Relaxed point defects in ZnMgAl2Ga2Te2Se6 (C2)

Each is one defect in a periodic cell, named by the atoms that it adds and removes. Nearby atoms may have rearranged, and its site needn't be the most stable one. Unless it was free, the lattice is the bulk crystal's, which may come from another functional.

Ga in place of one Te atom (Al8Ga9Mg4Se24Te7Zn4, charge -3), loosely relaxed in r2SCAN+rVV10:
56
Lattice="-8.2416 0 7.9882 -8.1988 0 -8.0595 -0.0214 -11.0588 8.0238" pbc="T T T"
Se -8.223 -1.324 -5.988
Mg -8.133 -5.286 -4.056
Se -8.222 -1.349 -2.193
Se -8.144 -6.826 -2.037
Se -4.054 -1.377 -2.002
Se -12.254 -1.343 -2.037
Ga -6.158 -3.091 -1.589
Te -10.164 -4.036 -0.239
Zn -8.244 -0.023 -0.177
Zn -12.296 -5.462 -0.068
Al -7.715 -5.329 -0.052
Zn -4.786 -5.248 -0.053
Al -4.069 -0.034 -0.108
Zn -8.229 -11.022 -0.048
Ga -6.267 -3.501 0.819
Se -8.26 -6.893 1.86
Ga -10.297 -2.652 1.91
Se -12.349 -1.342 1.895
Se -12.343 -6.864 2.007
Ga -2.086 -2.634 1.968
Se -8.259 -1.28 2.029
Se -4.098 -1.27 1.959
Ga -6.204 -8.087 2.082
Se -4.134 -6.844 2.072
Se -10.162 -9.427 3.891
Al -12.364 -5.374 3.922
Mg -8.221 -5.34 3.867
Al -8.266 -10.937 3.999
Mg -4.124 -10.906 4.042
Mg -12.325 -10.803 3.969
Se -6.307 -9.521 4.016
Al -4.096 -5.393 3.961
Se -10.392 -3.95 3.955
Se -14.225 -3.915 3.952
Se -6.036 -3.929 3.996
Se -2.171 -3.941 4.013
Se -12.339 -6.803 5.837
Ga -10.284 -8.045 5.876
Ga -1.999 -8.034 5.926
Se -4.131 -6.83 5.893
Se -8.241 -1.309 5.869
Se -8.169 -6.843 5.971
Ga -6.15 -2.564 5.985
Te -6.159 -9.486 7.812
Te -14.372 -9.446 7.809
Te -10.4 -4.029 7.799
Al -8.297 -5.489 7.947
Al -12.334 -11.048 7.96
Te -10.306 -9.427 8.096
Te -2.094 -9.42 8.131
Te -6.225 -3.931 8.18
Se -8.286 -6.846 9.933
Ga -6.227 -8.112 10.01
Se -10.211 -9.452 11.931
Al -8.282 -10.883 11.973
Se -6.336 -9.461 12.03

Ga in place of one Te atom (Al8Ga9Mg4Se24Te7Zn4, charge +2, atomic moments summing to 0.5 μB), relaxed in r2SCAN+rVV10:
56
Lattice="-8.2416 0 7.9882 -8.1988 0 -8.0595 -0.0214 -11.0588 8.0238" pbc="T T T"
Se -8.251 -1.389 -6.014
Mg -8.203 -5.259 -3.995
Se -8.269 -1.286 -2.153
Se -12.244 -1.375 -2.079
Se -3.97 -1.287 -1.993
Se -8.058 -6.782 -1.911
Ga -6.107 -2.39 -1.852
Te -10.23 -3.878 -0.278
Al -12.348 -0.025 -0.097
Al -8.284 -5.52 0.116
Ga -6.613 -3.186 0.78
Se -4.297 -1.441 1.821
Se -12.415 -1.326 1.91
Se -8.227 -1.337 1.922
Ga -6.25 -8.203 1.981
Se -8.302 -6.905 2.002
Ga -10.384 -2.6 1.966
Ga -2.139 -2.639 1.985
Se -4.177 -6.902 2.105
Se -12.337 -6.789 2.078
Se -10.178 -9.501 3.842
Se -6.08 -3.952 3.831
Mg -12.358 -10.908 3.886
Al -8.241 -10.935 3.905
Mg -4.088 -10.798 3.97
Se -6.321 -9.492 4.002
Al -4.116 -5.382 3.975
Al -12.344 -5.309 3.995
Mg -8.27 -5.33 4.026
Se -10.403 -3.885 3.997
Se -2.227 -3.922 4.009
Se -14.278 -3.889 4.207
Se -12.362 -6.914 5.825
Se -8.239 -1.36 5.816
Ga -10.256 -8.173 5.853
Se -4.069 -6.868 5.879
Ga -6.138 -2.574 5.882
Ga -1.945 -8.091 5.987
Se -8.175 -6.927 6.005
Te -14.416 -9.492 7.734
Te -10.305 -3.95 7.73
Te -6.153 -9.382 7.8
Zn -8.258 -10.92 7.869
Zn -8.267 -0.028 7.942
Al -4.12 -10.989 7.965
Zn -11.902 -5.927 7.979
Al -8.226 -5.562 7.969
Zn -4.104 -5.553 7.982
Te -10.361 -9.426 8.125
Te -6.184 -3.945 8.101
Te -2.065 -9.427 8.212
Ga -6.219 -8.062 10.039
Se -8.297 -6.82 9.997
Al -8.165 -10.892 11.992
Se -10.096 -9.455 11.95
Se -6.273 -9.449 12.027

Ga in place of one Te atom (Al8Ga9Mg4Se24Te7Zn4, charge -2, atomic moments summing to 0.5 μB), relaxed in r2SCAN+rVV10:
56
Lattice="-8.2416 0 7.9882 -8.1988 0 -8.0595 -0.0214 -11.0588 8.0238" pbc="T T T"
Se -8.222 -1.303 -5.988
Mg -8.127 -5.267 -3.98
Se -8.229 -1.303 -2.203
Se -12.288 -1.332 -2.044
Se -4.027 -1.291 -2.04
Se -8.187 -6.804 -1.941
Ga -6.119 -2.689 -1.761
Te -10.3 -3.948 -0.238
Zn -8.249 -0.017 -0.128
Al -4.087 -0.015 -0.077
Zn -12.34 -5.521 -0.038
Al -8.113 -5.388 0.081
Zn -4.287 -5.346 0.085
Ga -6.187 -3.969 0.266
Se -4.164 -1.363 1.908
Se -12.373 -1.305 1.911
Ga -6.225 -8.065 2.035
Se -8.343 -6.925 1.973
Ga -10.317 -2.605 1.959
Ga -2.082 -2.614 1.99
Se -8.216 -1.35 2.009
Se -12.342 -6.854 2.059
Se -4.085 -6.924 2.132
Mg -12.345 -10.859 3.913
Se -10.196 -9.45 3.879
Mg -8.222 -5.315 3.947
Se -6.039 -3.924 3.901
Al -8.262 -10.891 3.961
Mg -4.122 -10.801 3.992
Se -6.326 -9.466 4.001
Al -4.112 -5.395 3.977
Al -12.37 -5.339 3.973
Se -14.238 -3.872 3.951
Se -10.401 -3.926 3.987
Se -2.183 -3.945 4.012
Se -8.219 -1.321 5.845
Ga -10.287 -8.075 5.874
Ga -2.004 -8.08 5.934
Se -12.317 -6.778 5.899
Se -4.125 -6.85 5.904
Ga -6.149 -2.614 5.935
Se -8.173 -6.866 6.007
Te -6.168 -9.471 7.827
Te -14.396 -9.431 7.783
Te -10.255 -3.949 7.775
Al -12.358 -11.036 7.956
Al -8.246 -5.528 7.992
Te -10.315 -9.435 8.11
Te -2.1 -9.438 8.163
Te -6.208 -3.933 8.177
Ga -6.221 -8.117 10.044
Se -8.273 -6.837 9.993
Al -8.257 -10.91 11.944
Se -10.169 -9.451 11.905
Se -6.324 -9.472 12.051
Zn -8.273 -11.033 15.975

Ga in place of one Mg atom (Al8Ga9Mg3Se24Te8Zn4, charge -1), relaxed in r2SCAN+rVV10:
56
Lattice="-8.2416 0 7.9882 -8.1988 0 -8.0595 -0.0214 -11.0588 8.0238" pbc="T T T"
Se -8.185 -1.278 -5.966
Mg -8.176 -5.335 -4.072
Se -8.15 -6.904 -2.07
Ga -6.174 -2.581 -2.067
Se -8.235 -1.281 -2.133
Se -4.086 -1.36 -2.001
Se -12.187 -1.322 -1.956
Te -10.252 -3.956 -0.196
Al -8.238 -5.615 -0.06
Zn -12.334 -5.527 -0.049
Zn -4.123 -5.5 -0.013
Al -4.102 -0.005 -0.044
Te -6.236 -3.951 0.146
Se -8.376 -7.045 1.803
Se -12.441 -1.355 1.928
Se -4.116 -1.331 1.927
Ga -6.235 -8.091 1.989
Ga -2.045 -2.585 2.026
Se -12.342 -6.846 2.073
Se -4.15 -6.803 2.111
Ga -10.375 -2.623 2.051
Se -8.277 -1.346 2.074
Se -10.2 -9.462 3.947
Ga -8.107 -5.188 3.879
Se -14.333 -3.898 3.902
Se -5.714 -3.627 3.874
Mg -12.341 -10.897 3.981
Al -8.241 -10.861 3.974
Mg -4.159 -10.857 3.991
Se -6.309 -9.431 4.013
Al -12.392 -5.323 3.962
Al -4.034 -5.273 4.007
Se -2.062 -3.905 4.045
Se -10.578 -3.834 4.085
Ga -2.045 -8.107 5.934
Se -12.376 -6.825 5.869
Se -4.115 -6.817 5.878
Se -8.178 -1.328 5.895
Ga -10.287 -8.098 5.952
Se -8.201 -6.954 6.048
Ga -6.057 -2.569 5.954
Te -6.163 -9.461 7.822
Te -14.343 -9.443 7.759
Te -10.261 -3.945 7.8
Zn -16.432 -11.006 7.929
Al -12.331 -11.047 8.017
Zn -8.263 -11.03 8.011
Al -8.264 -5.606 7.97
Te -6.232 -3.972 8.139
Te -2.103 -9.456 8.151
Te -10.324 -9.427 8.186
Se -8.289 -6.899 9.98
Ga -6.21 -8.127 10.052
Al -8.254 -10.924 12.001
Se -10.203 -9.501 11.952
Se -6.316 -9.497 12.045

Ga in place of one Zn atom (Al8Ga9Mg4Se24Te8Zn3, charge +1), relaxed in r2SCAN+rVV10:
56
Lattice="-8.2416 0 7.9882 -8.1988 0 -8.0595 -0.0214 -11.0588 8.0238" pbc="T T T"
Se -8.193 -1.294 -5.998
Mg -8.204 -5.312 -4.057
Se -8.212 -1.308 -2.165
Ga -6.13 -2.584 -2.09
Se -8.14 -6.876 -2.014
Se -12.257 -1.352 -2.04
Se -4.037 -1.359 -2.01
Te -10.247 -3.906 -0.225
Al -12.298 -0.046 -0.052
Ga -8.219 -10.992 -0.041
Zn -12.316 -5.499 -0.048
Al -8.221 -5.522 -0.042
Zn -4.115 -5.505 -0.031
Al -4.144 -0.043 -0.033
Te -6.189 -3.914 0.14
Se -8.294 -6.871 1.932
Se -12.398 -1.355 1.929
Se -12.324 -6.855 2.045
Ga -10.308 -2.581 2.009
Ga -2.114 -2.599 2.007
Se -4.172 -1.343 1.958
Ga -6.207 -8.068 2.051
Se -4.113 -6.837 2.084
Se -8.221 -1.313 2.089
Se -10.168 -9.448 3.912
Se -14.272 -3.928 3.898
Se -6.067 -3.911 3.949
Al -8.226 -10.854 3.981
Mg -12.344 -10.832 3.955
Mg -4.124 -10.838 3.99
Se -6.291 -9.438 4.028
Al -12.337 -5.366 3.954
Mg -8.24 -5.313 3.979
Al -4.117 -5.338 3.989
Se -10.41 -3.923 4.013
Se -2.176 -3.905 4.032
Ga -10.258 -8.105 5.921
Ga -2.035 -8.062 5.924
Se -12.35 -6.851 5.866
Se -4.126 -6.826 5.9
Se -8.232 -1.29 5.921
Se -8.169 -6.89 6.004
Ga -6.117 -2.606 5.975
Te -14.367 -9.45 7.79
Te -6.157 -9.447 7.82
Te -10.267 -3.931 7.782
Zn -8.239 -11.042 7.983
Al -8.242 -5.554 7.981
Te -10.327 -9.452 8.145
Te -2.115 -9.45 8.168
Te -6.212 -3.934 8.189
Ga -6.222 -8.1 10.047
Se -8.31 -6.882 9.962
Se -10.194 -9.445 11.945
Al -8.252 -10.854 11.987
Se -6.317 -9.442 12.058

Ga in place of one Zn atom (Al8Ga9Mg4Se24Te8Zn3, charge -1), relaxed in r2SCAN+rVV10:
56
Lattice="-8.2416 0 7.9882 -8.1988 0 -8.0595 -0.0214 -11.0588 8.0238" pbc="T T T"
Se -8.344 -1.463 -5.63
Mg -8.223 -5.266 -4.051
Ga -6.151 -2.544 -2.075
Se -8.245 -1.293 -2.053
Se -8.177 -6.828 -2.015
Se -12.325 -1.266 -2.034
Se -4.077 -1.308 -1.997
Te -10.316 -3.909 -0.238
Ga -15.711 -0.574 -0.068
Al -8.267 -5.507 -0.035
Zn -4.128 -5.511 0.03
Te -6.21 -3.924 0.132
Se -8.337 -6.826 1.949
Ga -10.356 -2.506 1.947
Se -8.234 -1.308 1.948
Se -12.435 -1.247 1.883
Ga -6.253 -8.074 2.007
Se -4.264 -1.316 1.984
Se -4.115 -6.889 2.118
Se -12.323 -6.847 2.058
Ga -2.222 -2.596 2.186
Se -10.203 -9.393 3.933
Al -12.339 -5.308 3.927
Se -5.988 -4.035 3.907
Se -14.285 -3.892 3.901
Mg -12.376 -10.778 3.952
Mg -4.155 -10.791 3.994
Se -6.371 -9.457 3.997
Mg -8.266 -5.226 3.957
Se -10.446 -3.842 3.969
Al -8.322 -10.882 4.074
Al -4.095 -5.494 4.063
Se -2.248 -3.99 4.144
Se -8.301 -1.492 5.553
Ga -6.164 -2.586 5.821
Ga -10.267 -8.041 5.929
Se -12.329 -6.752 5.851
Ga -1.964 -8.23 6.04
Se -4.086 -6.977 5.965
Se -8.193 -6.795 5.998
Te -14.282 -9.13 7.675
Te -6.069 -9.417 7.828
Al -12.414 -10.923 7.943
Te -10.321 -3.869 7.888
Zn -8.173 -10.973 7.966
Al -4.015 -11.04 8.035
Zn -4.157 -5.553 7.996
Al -8.27 -5.475 7.986
Te -1.772 -9.748 8.128
Te -10.273 -9.415 8.118
Te -6.212 -3.902 8.092
Ga -6.221 -8.073 10.039
Se -8.295 -6.826 9.956
Al -8.267 -10.914 11.88
Se -10.19 -9.451 11.925
Se -6.374 -9.426 12.036

Ga in place of one Al atom (Al7Ga9Mg4Se24Te8Zn4, charge -2), loosely relaxed in r2SCAN+rVV10:
56
Lattice="-8.2416 0 7.9882 -8.1988 0 -8.0595 -0.0214 -11.0588 8.0238" pbc="T T T"
Se -8.096 -1.237 -5.946
Mg -8.295 -5.307 -4.013
Ga -6.153 -2.539 -2.064
Se -8.195 -1.216 -2.133
Se -8.135 -6.957 -2.044
Se -12.32 -1.292 -2.042
Se -4.086 -1.282 -2.013
Te -10.34 -3.905 -0.505
Ga -8.324 -5.48 -0.131
Zn -4.138 -5.497 -0.064
Zn -8.184 -10.988 0.026
Al -12.332 -0.043 0.008
Al -4.105 -0.03 0.031
Te -6.24 -3.918 0.136
Se -8.316 -6.815 1.921
Se -12.294 -1.417 1.91
Se -4.087 -1.404 1.936
Ga -6.208 -8.025 2.014
Ga -10.13 -2.865 2.006
Ga -1.93 -2.846 2.036
Se -12.329 -6.764 2.071
Se -4.114 -6.765 2.105
Se -8.107 -1.229 2.081
Mg -12.34 -10.87 3.868
Mg -4.117 -10.864 3.897
Al -8.174 -10.836 3.933
Se -10.166 -9.458 3.931
Se -6.251 -9.381 4.018
Mg -8.321 -5.304 4.004
Se -14.314 -3.954 3.967
Se -6.094 -3.954 3.994
Al -12.348 -5.365 4.067
Al -4.127 -5.365 4.098
Se -10.468 -3.945 4.313
Se -2.241 -3.941 4.328
Ga -10.295 -8.121 5.932
Se -12.437 -6.948 5.887
Se -4.204 -6.944 5.921
Se -8.226 -1.211 5.887
Ga -2.058 -8.114 5.964
Se -8.173 -6.951 5.987
Ga -6.192 -2.543 5.951
Te -10.34 -3.93 7.538
Te -14.343 -9.419 7.81
Te -6.121 -9.414 7.837
Al -8.332 -5.523 7.902
Zn -4.154 -5.496 7.963
Zn -8.199 -10.989 8.051
Te -10.327 -9.459 8.149
Te -6.271 -3.93 8.144
Te -2.104 -9.447 8.188
Se -8.32 -6.811 9.94
Ga -6.214 -8.039 10.037
Se -10.185 -9.451 11.949
Al -8.195 -10.828 11.955
Se -6.267 -9.377 12.05

Al in place of one Se atom (Al9Ga8Mg4Se23Te8Zn4, charge +1), loosely relaxed in r2SCAN+rVV10:
56
Lattice="-8.2416 0 7.9882 -8.1988 0 -8.0595 -0.0214 -11.0588 8.0238" pbc="T T T"
Se -8.142 -1.309 -5.928
Mg -8.27 -5.33 -4.104
Ga -6.188 -2.562 -2.08
Se -12.313 -1.352 -2.052
Se -4.062 -1.361 -2.094
Se -8.257 -1.261 -2.118
Se -8.183 -6.84 -2.015
Te -10.25 -3.864 -0.236
Al -3.982 -0.12 -0.089
Zn -8.215 -11.036 0
Al -8.224 -5.478 -0.025
Zn -12.329 -5.381 0.077
Te -6.168 -3.89 0.152
Se -8.352 -6.826 1.948
Ga -1.959 -2.711 1.934
Se -4.059 -1.48 1.865
Se -12.395 -1.187 1.854
Ga -6.253 -7.97 2.021
Ga -10.371 -2.536 2.006
Se -12.318 -6.814 2.085
Se -4.147 -6.808 2.086
Se -8.274 -1.289 2.055
Se -10.25 -9.453 3.832
Mg -12.311 -10.937 3.886
Al -4.232 -5.299 3.936
Se -14.393 -3.852 3.874
Al -8.393 -10.862 3.999
Mg -4.146 -10.75 3.987
Al -12.472 -5.297 3.988
Se -10.526 -3.877 4.008
Se -2.252 -3.936 4.018
Se -6.326 -4.135 4.127
Se -6.414 -9.251 4.176
Mg -8.591 -5.569 4.214
Ga -10.076 -7.61 5.613
Se -12.506 -6.846 5.8
Se -4.093 -6.762 5.949
Se -8.286 -1.287 5.909
Ga -1.974 -8.19 5.973
Ga -6.206 -2.569 6
Al -6.455 -7.613 6.255
Te -10.071 -4.198 7.716
Al -7.882 -5.835 7.782
Zn -12.349 -5.511 7.849
Al -12.3 -10.927 7.868
Te -14.424 -9.406 7.858
Te -10.321 -9.227 7.888
Zn -8.46 -11 7.996
Te -6.151 -9.615 8.015
Te -2.113 -9.438 8.216
Te -6.223 -3.855 8.255
Se -8.234 -6.938 9.908
Ga -6.172 -8.09 10.195
Se -10.192 -9.403 11.902
Al -8.274 -10.89 12
Se -6.286 -9.535 12.1

Al in place of one Se atom (Al9Ga8Mg4Se23Te8Zn4, charge +3), loosely relaxed in r2SCAN+rVV10:
56
Lattice="-8.2416 0 7.9882 -8.1988 0 -8.0595 -0.0214 -11.0588 8.0238" pbc="T T T"
Se -8.166 -1.293 -5.909
Al -10.234 -2.59 -2.765
Se -12.287 -1.273 -2.167
Se -8.218 -1.233 -2.18
Ga -6.082 -2.663 -2.112
Se -8.179 -6.964 -2.032
Se -4.046 -1.41 -2.038
Te -10.278 -3.979 -0.352
Al -8.167 -5.589 -0.113
Zn -4.084 -5.446 -0.012
Al -4.091 -0.128 -0.009
Te -6.219 -3.917 0.122
Se -12.398 -1.355 1.844
Ga -6.251 -8.192 1.894
Se -8.312 -6.896 1.863
Ga -10.291 -2.477 1.935
Se -4.128 -6.952 2.03
Se -12.339 -6.87 2.014
Se -4.171 -1.372 2.037
Se -8.169 -1.344 2.018
Ga -2.053 -2.551 2.586
Mg -12.368 -10.661 3.799
Se -14.24 -3.878 3.806
Se -6.036 -3.945 3.841
Al -8.224 -10.76 3.872
Se -10.162 -9.358 3.887
Mg -15.984 -5.668 3.878
Al -12.301 -5.344 3.901
Mg -8.282 -5.323 3.895
Se -10.391 -3.891 3.884
Mg -4.156 -10.87 3.965
Se -6.283 -9.383 3.993
Al -4.654 -5.823 4.005
Se -8.234 -1.367 5.82
Ga -2.023 -8.274 5.927
Ga -10.247 -8.034 5.896
Se -12.321 -6.749 5.864
Ga -6.205 -2.665 5.892
Se -4.091 -6.919 5.963
Se -8.177 -6.788 5.996
Te -14.405 -9.538 7.68
Te -6.121 -9.523 7.725
Al -12.303 -11.023 7.959
Al -8.282 -5.474 7.981
Zn -4.247 -5.543 8.007
Zn -8.258 -0.087 7.966
Zn -8.255 -10.965 8.058
Te -10.318 -9.4 8.109
Te -2.099 -9.546 8.169
Te -10.288 -3.853 8.23
Te -6.214 -3.879 8.153
Ga -6.232 -8.158 9.928
Se -8.331 -6.937 9.871
Se -10.205 -9.507 11.876
Al -8.244 -10.906 11.955
Se -6.368 -9.39 12.002

Al in place of one Se atom (Al9Ga8Mg4Se23Te8Zn4, charge +5), loosely relaxed in r2SCAN+rVV10:
56
Lattice="-8.2416 0 7.9882 -8.1988 0 -8.0595 -0.0214 -11.0588 8.0238" pbc="T T T"
Se -8.227 -1.267 -5.979
Mg -8.186 -5.165 -3.873
Se -8.259 -1.385 -2.094
Se -8.144 -6.873 -2.003
Ga -6.128 -2.576 -2.041
Se -12.352 -1.307 -1.964
Se -4.047 -1.345 -1.989
Te -10.31 -3.901 -0.252
Al -8.275 -5.502 -0.044
Al -12.536 -0.07 0.043
Zn -8.057 -0.094 -0.037
Te -6.215 -3.935 0.217
Se -4.253 -1.305 1.936
Ga -6.878 -8.472 2.014
Se -12.312 -6.844 2.004
Se -8.474 -6.77 1.984
Ga -10.361 -2.608 2.001
Ga -2.15 -2.439 1.993
Se -12.466 -1.389 1.965
Se -8.257 -1.347 2.053
Se -10.222 -9.496 3.894
Al -12.36 -5.295 3.855
Se -14.28 -3.85 3.892
Al -8.314 -10.956 4.035
Mg -12.4 -10.862 3.975
Mg -4.346 -10.917 3.997
Mg -8.218 -5.196 4.01
Se -10.436 -3.878 4.034
Se -6.061 -3.751 3.961
Se -2.11 -3.779 4.021
Se -6.431 -9.416 4.107
Al -4.086 -4.822 4.589
Ga -10.262 -7.914 5.673
Se -12.428 -6.874 5.712
Se -4.232 -6.803 5.84
Se -8.359 -1.284 5.921
Se -8.146 -6.869 5.972
Ga -6.263 -2.491 6.041
Ga -2.085 -7.903 6.095
Zn -12.4 -5.192 7.392
Te -14.411 -9.333 7.74
Te -10.357 -9.584 7.844
Te -6.185 -9.402 7.764
Te -10.285 -3.852 7.787
Al -8.29 -5.452 7.858
Al -4.168 -11.045 7.981
Zn -0.087 -10.972 8.011
Zn -4.196 -5.478 8.023
Te -2.164 -9.397 8.175
Te -6.269 -3.901 8.232
Al -9.742 -8.47 10.039
Se -8.171 -6.745 9.998
Ga -6.051 -8.245 10.053
Al -8.155 -10.995 11.993
Se -10.253 -9.524 12.064
Se -6.361 -9.425 12.112

Al in place of one Se atom (Al9Ga8Mg4Se23Te8Zn4, charge -1), relaxed in r2SCAN+rVV10:
56
Lattice="-8.2416 0 7.9882 -8.1988 0 -8.0595 -0.0214 -11.0588 8.0238" pbc="T T T"
Se -8.223 -1.35 -5.942
Mg -8.204 -5.252 -4.026
Se -8.251 -1.325 -2.086
Se -8.171 -6.86 -2.008
Ga -6.155 -2.582 -2.024
Se -12.266 -1.349 -2.033
Se -4.079 -1.335 -1.971
Te -10.203 -3.932 -0.191
Al -8.166 -5.566 0.014
Zn -12.308 -5.475 -0.038
Al -4.155 -0.002 0.007
Te -6.088 -4.004 0.134
Se -8.245 -6.935 1.945
Al -4.045 -6.737 1.924
Se -12.373 -1.317 1.926
Ga -6.049 -8.152 2.042
Se -12.362 -6.841 2.009
Ga -10.297 -2.554 2.002
Se -4.2 -1.343 1.979
Ga -2.108 -2.603 2.059
Se -8.22 -1.282 2.056
Al -12.321 -5.326 3.881
Mg -8.163 -5.328 3.921
Se -14.261 -3.885 3.913
Al -8.256 -10.947 3.999
Mg -12.391 -10.829 3.97
Mg -4.191 -10.833 4.021
Se -10.185 -9.5 3.951
Se -5.963 -3.983 3.969
Se -10.372 -3.927 3.987
Se -6.373 -9.525 4.066
Al -3.922 -5.388 4.053
Se -2.098 -3.773 4.161
Se -12.365 -6.847 5.708
Se -8.247 -1.332 5.815
Ga -10.286 -8.073 5.89
Ga -6.15 -2.589 5.91
Ga -2.046 -8.105 6.03
Se -8.204 -6.846 6.013
Se -4.101 -6.835 5.995
Te -10.239 -3.791 7.736
Te -14.487 -9.528 7.766
Te -6.202 -9.425 7.813
Zn -12.169 -5.625 7.816
Al -12.436 -11.055 7.949
Zn -8.299 -10.979 8.003
Al -8.272 -5.464 7.967
Zn -8.273 -0.072 7.969
Te -2.105 -9.505 8.215
Te -10.425 -9.387 8.153
Te -6.201 -3.9 8.161
Ga -6.269 -8.071 10.025
Se -8.345 -6.801 9.96
Al -8.278 -10.853 11.979
Se -10.245 -9.434 11.983
Se -6.36 -9.406 12.041

Al in place of one Se atom (Al9Ga8Mg4Se23Te8Zn4, charge -3), relaxed in r2SCAN+rVV10:
56
Lattice="-8.2416 0 7.9882 -8.1988 0 -8.0595 -0.0214 -11.0588 8.0238" pbc="T T T"
Se -8.206 -1.307 -5.965
Ga -6.169 -2.596 -2.121
Se -8.218 -1.28 -2.121
Se -8.175 -6.849 -2.049
Se -12.349 -1.51 -2.004
Se -4.12 -1.304 -1.986
Te -10.164 -3.901 -0.192
Al -12.432 -0.115 -0.094
Al -8.144 -5.568 -0.012
Zn -12.237 -5.512 0.025
Te -6.127 -3.939 0.073
Se -7.945 -6.941 1.91
Al -3.601 -6.683 1.923
Se -12.381 -1.38 1.942
Ga -5.643 -8.149 2.014
Se -11.881 -6.826 2.021
Ga -2.105 -2.573 2.045
Ga -10.246 -2.544 2.013
Se -4.191 -1.322 1.959
Se -8.195 -1.262 2.06
Al -12.209 -5.339 3.816
Se -10.249 -9.559 3.925
Mg -8.185 -5.402 3.922
Se -14.257 -3.991 3.871
Mg -12.479 -10.903 4.019
Al -8.24 -10.896 3.974
Mg -4.22 -10.832 4.009
Al -3.93 -5.307 3.997
Se -6.028 -3.995 4.012
Se -10.304 -3.867 4.03
Se -6.356 -9.469 4.052
Se -2.056 -3.71 4.16
Se -12.411 -6.808 5.693
Ga -10.395 -8.133 5.865
Se -8.274 -1.346 5.879
Ga -2.054 -8.095 6.001
Se -4.076 -6.773 5.966
Ga -6.259 -2.713 6.017
Se -8.34 -6.878 6.053
Te -10.318 -3.693 7.693
Te -14.401 -9.525 7.761
Zn -12.283 -5.577 7.843
Al -4.246 -10.989 8.021
Zn -8.152 -10.942 7.981
Te -10.416 -9.576 8.045
Te -6.173 -9.288 7.969
Zn -8.254 -0.004 7.966
Al -8.572 -5.561 8.059
Te -2.108 -9.486 8.19
Te -6.32 -4.144 8.226
Se -9.247 -6.862 9.958
Ga -6.299 -7.515 10.226
Mg -8.291 -5.374 11.846
Al -8.201 -10.871 12.027
Se -10.232 -9.531 12.031
Se -6.349 -9.455 12.066

Al in place of one Se atom (Al9Ga8Mg4Se23Te8Zn4, charge +2, atomic moments summing to 0.5 μB), relaxed in r2SCAN+rVV10:
56
Lattice="-8.2416 0 7.9882 -8.1988 0 -8.0595 -0.0214 -11.0588 8.0238" pbc="T T T"
Se -8.115 -1.237 -5.974
Al -10.559 -3.006 -2.99
Se -8.337 -1.374 -2.252
Se -12.312 -1.327 -2.185
Ga -6.163 -2.647 -2.123
Se -4.091 -1.423 -2.059
Se -8.23 -6.969 -2.013
Te -10.296 -4.025 -0.307
Al -8.175 -5.603 -0.082
Al -4.1 -0.106 -0.056
Al -12.268 -0.001 -0.079
Zn -8.252 -0.01 -0.067
Zn -4.067 -5.452 0.048
Te -6.224 -3.93 0.112
Se -12.395 -1.385 1.841
Se -8.249 -6.927 1.89
Ga -10.291 -2.526 1.949
Ga -6.103 -8.081 2.024
Se -12.369 -6.893 2.038
Se -4.181 -1.355 1.975
Se -8.195 -1.337 2.021
Se -4.035 -6.761 2.167
Ga -2.015 -2.474 2.423
Mg -12.373 -10.7 3.801
Se -14.228 -3.906 3.813
Mg -4.162 -10.884 3.949
Al -8.22 -10.8 3.893
Se -10.167 -9.389 3.896
Mg -15.918 -5.737 3.892
Al -12.285 -5.358 3.925
Mg -8.208 -5.362 3.918
Se -10.353 -3.935 3.905
Se -6.072 -3.903 3.876
Se -6.273 -9.407 4.047
Al -4.139 -5.309 4.152
Ga -2.129 -8.204 5.932
Ga -10.265 -8.057 5.905
Se -4.211 -6.926 5.927
Se -12.323 -6.752 5.893
Ga -6.267 -2.628 5.882
Se -8.269 -1.283 5.866
Se -8.187 -6.829 6.015
Te -6.157 -9.543 7.713
Te -14.312 -9.442 7.758
Zn -16.432 -10.992 7.925
Zn -4.237 -5.608 7.995
Al -8.273 -5.479 7.976
Te -10.3 -9.442 8.112
Te -6.207 -3.896 8.136
Te -10.27 -3.832 8.115
Te -2.128 -9.505 8.161
Ga -6.257 -8.183 9.924
Se -8.352 -6.945 9.872
Se -10.237 -9.486 11.891
Al -8.28 -10.888 11.957
Se -6.377 -9.405 12.004

Al in place of one Se atom (Al9Ga8Mg4Se23Te8Zn4, charge +4, atomic moments summing to 0.4 μB), loosely relaxed in r2SCAN+rVV10:
56
Lattice="-8.2416 0 7.9882 -8.1988 0 -8.0595 -0.0214 -11.0588 8.0238" pbc="T T T"
Se -8.24 -1.272 -5.999
Mg -8.193 -5.197 -3.891
Se -8.249 -1.387 -2.125
Se -8.189 -6.876 -1.993
Ga -6.128 -2.576 -2.048
Se -12.374 -1.302 -1.972
Se -4.069 -1.324 -1.987
Te -10.313 -3.876 -0.231
Zn -8.162 -0.065 -0.071
Zn -12.399 -5.45 -0.033
Al -8.29 -5.498 -0.048
Al -12.518 -0.05 0.033
Te -6.215 -3.944 0.208
Se -4.265 -1.318 1.948
Ga -6.895 -8.486 2.009
Se -12.264 -6.818 1.996
Se -8.47 -6.756 1.986
Ga -10.359 -2.575 2.01
Ga -2.159 -2.455 1.994
Se -12.471 -1.369 1.965
Se -8.263 -1.337 2.041
Se -10.218 -9.48 3.874
Al -12.348 -5.294 3.855
Se -14.282 -3.866 3.898
Al -8.324 -10.961 4.014
Mg -4.315 -10.882 3.995
Mg -12.398 -10.847 3.972
Mg -8.224 -5.203 4.027
Se -10.434 -3.863 4.031
Se -6.063 -3.768 3.951
Se -2.111 -3.787 4.024
Se -6.44 -9.425 4.101
Al -4.088 -4.828 4.61
Ga -10.272 -7.964 5.722
Se -12.422 -6.867 5.707
Se -4.255 -6.792 5.877
Se -8.354 -1.247 5.86
Se -8.165 -6.87 5.987
Ga -6.286 -2.475 6.01
Ga -2.124 -7.948 6.087
Zn -12.39 -5.187 7.386
Te -14.44 -9.353 7.745
Te -6.214 -9.409 7.809
Te -10.275 -3.856 7.792
Te -10.398 -9.55 7.877
Al -8.29 -5.473 7.894
Al -4.194 -11.043 8
Zn -0.127 -10.984 7.975
Te -2.186 -9.4 8.211
Te -6.28 -3.882 8.199
Al -9.171 -8.909 10.047
Se -8.173 -6.719 10.007
Ga -6.071 -8.138 10.061
Al -8.209 -10.889 11.945
Se -10.311 -9.49 12.107
Se -6.335 -9.387 12.111
